Relaxed structures: CaSiF6

In CaSiF6, every F atom was replaced by H, Cl or Br. Each began in the structure of CaSiF6, and the atoms and the lattice relaxed within its symmetry.

CaSiF6 (R-3), relaxed in HSE06 (VASP):
{"group": "R-3", "cell": {"a": 5.5, "c": 13.687}, "sites": [["Ca", "3a", 0, 0, 0], ["F", "18f", 0.0498, 0.5782, 0.238], ["Si", "3b", 0, 0, 0.5]]}

CaSiH6 (R-3), unstable to distortion according to a learned potential, relaxed in HSE06 (VASP):
{"group": "R-3", "cell": {"a": 4.562, "c": 12.645}, "sites": [["Ca", "3a", 0, 0, 0], ["H", "18f", 0.0205, 0.4247, 0.0946], ["Si", "3b", 0, 0, 0.5]]}

CaSiH6 (R-3), unstable to distortion according to a learned potential, relaxed in PBEsol (GPAW):
{"group": "R-3", "cell": {"a": 4.445, "c": 12.37}, "sites": [["Ca", "3a", 0, 0, 0], ["H", "18f", 0.0013, 0.5654, 0.092], ["Si", "3b", 0, 0, 0.5]]}

CaSiH6 (R-3), unstable to distortion according to a learned potential, relaxed in r2SCAN (VASP):
{"group": "R-3", "cell": {"a": 4.531, "c": 12.582}, "sites": [["Ca", "3a", 0, 0, 0], ["H", "18f", 0.0169, 0.5889, 0.0941], ["Si", "3b", 0, 0, 0.5]]}

CaSiCl6 (R-3), relaxed in PBEsol (GPAW):
{"group": "R-3", "cell": {"a": 6.143, "c": 16.949}, "sites": [["Ca", "3a", 0, 0, 0], ["Cl", "18f", 0.0246, 0.7164, 0.425], ["Si", "3b", 0, 0, 0.5]]}

CaSiCl6 (R-3), relaxed in r2SCAN (VASP):
{"group": "R-3", "cell": {"a": 6.197, "c": 17.084}, "sites": [["Ca", "3a", 0, 0, 0], ["Cl", "18f", 0.0212, 0.3038, 0.4255], ["Si", "3b", 0, 0, 0.5]]}

CaSiBr6 (R-3), relaxed in PBEsol (GPAW):
{"group": "R-3", "cell": {"a": 6.534, "c": 18.059}, "sites": [["Br", "18f", 0.0168, 0.3783, 0.0905], ["Ca", "3a", 0, 0, 0], ["Si", "3b", 0, 0, 0.5]]}

CaSiBr6 (R-3), relaxed in r2SCAN (VASP):
{"group": "R-3", "cell": {"a": 6.622, "c": 18.232}, "sites": [["Br", "18f", 0.0223, 0.7121, 0.4242], ["Ca", "3a", 0, 0, 0], ["Si", "3b", 0, 0, 0.5]]}
